Relaxed structures: bilayer ThLaTe6

The layers stand free in vacuum.

One layer alone (1 La, 6 Te and 1 Th atoms), relaxed in r2SCAN+rVV10:
8
Lattice="4.456 0 0 0 4.4553 0 0 0 37.8" pbc="T T F"
Te 0 0 20.735
Te 2.228 2.228 20.735
Th 0 2.228 23.114
Te 2.228 0 24.072
Te 0 2.228 26.395
La 2.228 0 27.443
Te 0 0 29.952
Te 2.228 2.228 29.952
